Relaxed structures: HfSi2 on Si(001), with segregated Te

The contact is strained to fit the semiconductor's face, in one or more orientations, and the learned potential PET-MAD chose the terminations. DFT then relaxed each cell, with the semiconductor's middle held.

A periodic cell with two interfaces (Hf16Si94Te2), relaxed in r2SCAN:
112
Lattice="7.6929 0 0 0 7.6929 0 3.8402 -1.5976 36.3343" pbc="T T T"
Si 3.846 1.923 0.68
Si 7.693 1.923 0.68
Si 3.846 5.77 0.68
Si 7.693 5.77 0.68
Si 1.923 1.923 2.04
Si 5.77 1.923 2.04
Si 1.923 5.77 2.04
Si 5.77 5.77 2.04
Si 1.923 0 3.4
Si 5.77 0 3.4
Si 1.923 3.846 3.4
Si 5.77 3.846 3.4
Si 3.846 0 4.76
Si 7.693 0 4.76
Si 3.846 3.846 4.76
Si 7.693 3.846 4.76
Si 3.845 5.797 6.071
Si 7.692 5.793 6.089
Si 3.846 1.891 6.165
Si 7.693 1.887 6.171
Si 1.935 5.818 7.403
Si 5.756 5.818 7.403
Si 1.927 1.812 7.564
Si 5.765 1.812 7.564
Si 1.958 3.88 8.675
Si 5.733 3.88 8.675
Si 1.953 -0.14 9.04
Si 5.737 -0.14 9.039
Si 7.692 4.47 9.791
Si 3.845 4.249 9.998
Si 3.845 6.691 10.387
Si 7.692 6.771 10.392
Te 7.692 2.331 11.221
Si 3.845 2.488 11.573
Hf 2.012 0.419 11.951
Hf 5.679 0.418 11.95
Hf 3.847 5.118 12.716
Hf 7.693 5.098 12.703
Si 2.033 3.063 13.18
Si 5.658 3.063 13.18
Si 7.692 0.138 13.821
Si 3.846 0.1 13.887
Si 1.913 6.341 14.139
Si 5.779 6.341 14.139
Si 7.692 3.437 14.861
Si 3.846 3.456 14.897
Hf 1.919 1.37 15.363
Hf 5.772 1.371 15.364
Hf 3.846 5.968 16.096
Hf 7.693 5.975 16.075
Si 1.91 3.897 16.605
Si 5.781 3.897 16.605
Si 3.846 0.993 17.299
Si 7.692 0.982 17.291
Si 1.925 -0.462 17.621
Si 5.766 -0.462 17.62
Si 3.845 4.309 18.328
Si 7.692 4.302 18.322
Hf 5.778 2.241 18.828
Hf 9.605 2.241 18.828
Hf 3.846 -0.852 19.541
Hf 7.692 -0.852 19.543
Si 5.756 4.754 20.064
Si 9.628 4.754 20.064
Si 3.846 1.877 20.731
Si 7.692 1.917 20.764
Si 5.768 0.413 21.101
Si 9.616 0.413 21.1
Si 3.846 5.147 21.734
Si 7.692 5.137 21.713
Hf 5.731 3.081 22.304
Hf 9.652 3.081 22.305
Hf 7.692 -0.1 22.878
Hf 3.845 -0.011 22.931
Si 5.744 5.663 23.481
Si 9.64 5.662 23.481
Si 3.845 2.413 24.329
Te 7.691 2.469 24.409
Si 3.845 6.007 25.006
Si 7.692 5.967 24.95
Si 3.844 0.479 25.918
Si 7.69 0.272 26.127
Si 3.843 3.981 26.102
Si 7.69 4.195 26.373
Si 5.711 0.381 27.391
Si 9.669 0.382 27.391
Si 5.69 4.122 27.551
Si 9.689 4.121 27.551
Si 5.744 6.133 28.796
Si 9.633 6.133 28.796
Si 5.762 2.211 28.886
Si 9.615 2.211 28.886
Si 3.842 2.234 30.235
Si 7.688 2.237 30.23
Si 3.842 6.11 30.2
Si 7.688 6.109 30.168
Si 3.84 0.326 31.575
Si 7.687 0.326 31.575
Si 3.84 4.172 31.575
Si 7.687 4.172 31.575
Si 5.763 0.326 32.934
Si 9.61 0.326 32.934
Si 5.763 4.172 32.934
Si 9.61 4.172 32.934
Si 5.763 2.249 34.294
Si 9.61 2.249 34.294
Si 5.763 6.095 34.294
Si 9.61 6.095 34.294
Si 3.84 2.249 35.654
Si 7.687 2.249 35.654
Si 3.84 6.095 35.654
Si 7.687 6.095 35.654

A periodic cell with two interfaces (Hf16Si86Te2), relaxed in r2SCAN:
104
Lattice="7.6929 0 0 0 7.6929 0 1.9279 -1.957 33.6945" pbc="T T T"
Si 3.846 1.923 0.68
Si 7.693 1.923 0.68
Si 3.846 5.77 0.68
Si 7.693 5.77 0.68
Si 1.923 1.923 2.04
Si 5.77 1.923 2.04
Si 1.923 5.77 2.04
Si 5.77 5.77 2.04
Si 1.923 0 3.4
Si 5.77 0 3.4
Si 1.923 3.846 3.4
Si 5.77 3.846 3.4
Si 3.846 0 4.76
Si 7.693 0 4.76
Si 3.846 3.846 4.76
Si 7.693 3.846 4.76
Si 7.693 1.962 6.09
Si 7.693 5.73 6.089
Si 3.846 1.902 6.159
Si 3.845 5.791 6.158
Si 1.882 1.946 7.481
Si 5.809 1.947 7.48
Si 1.882 5.74 7.48
Si 5.809 5.741 7.477
Si 1.168 -0.004 8.58
Si 6.521 -0.003 8.578
Si 1.937 3.845 8.876
Si 5.758 3.846 8.873
Te 3.846 0.012 10.146
Si 7.691 3.854 10.338
Si 3.849 3.854 10.355
Si 7.692 0.008 10.689
Hf 1.89 1.928 11.282
Hf 5.799 1.931 11.283
Hf 1.891 5.786 11.279
Hf 5.799 5.783 11.281
Si 1.915 0.009 13.322
Si 5.781 0.01 13.316
Si 3.844 1.929 13.302
Si 7.691 1.94 13.314
Si 1.921 3.857 13.304
Si 5.774 3.856 13.304
Si 3.844 5.784 13.301
Si 7.691 5.773 13.313
Hf 3.849 0.009 15.4
Hf 7.692 0.009 15.397
Hf 3.843 3.856 15.386
Hf 7.695 3.856 15.402
Si 1.923 1.929 16.041
Si 5.771 1.935 16.04
Si 1.923 5.782 16.041
Si 5.771 5.777 16.039
Si 3.848 1.93 17.61
Si 7.693 1.935 17.613
Si 3.848 5.783 17.61
Si 7.693 5.777 17.612
Hf 1.922 0.008 18.256
Hf 5.771 0.009 18.259
Hf 1.928 3.858 18.269
Hf 5.768 3.857 18.255
Si 3.855 0.008 20.341
Si 7.681 0.008 20.347
Si 5.772 1.939 20.348
Si 1.927 1.929 20.359
Si 3.849 3.857 20.36
Si 7.69 3.857 20.358
Si 1.927 5.785 20.363
Si 5.772 5.773 20.352
Hf 3.881 1.931 22.38
Hf 7.664 1.934 22.378
Hf 3.879 5.789 22.39
Hf 7.666 5.787 22.387
Si 5.772 0.003 22.999
Si 1.926 3.848 23.32
Si 5.777 3.847 23.34
Te 1.926 0.019 23.521
Si 3.839 3.814 24.804
Si 7.712 3.812 24.807
Si 4.606 -0.04 25.113
Si 6.944 -0.04 25.114
Si 3.893 1.914 26.207
Si 7.658 1.912 26.208
Si 3.893 5.703 26.21
Si 7.656 5.702 26.211
Si 1.928 1.869 27.532
Si 1.928 5.756 27.533
Si 5.775 1.929 27.601
Si 5.774 5.696 27.603
Si 1.928 -0.034 28.935
Si 5.774 -0.034 28.935
Si 1.928 3.813 28.935
Si 5.774 3.813 28.935
Si 3.851 -0.034 30.295
Si 7.698 -0.034 30.295
Si 3.851 3.813 30.295
Si 7.698 3.813 30.295
Si 3.851 1.889 31.655
Si 7.698 1.889 31.655
Si 3.851 5.736 31.655
Si 7.698 5.736 31.655
Si 1.928 1.889 33.015
Si 5.774 1.889 33.015
Si 1.928 5.736 33.015
Si 5.774 5.736 33.015
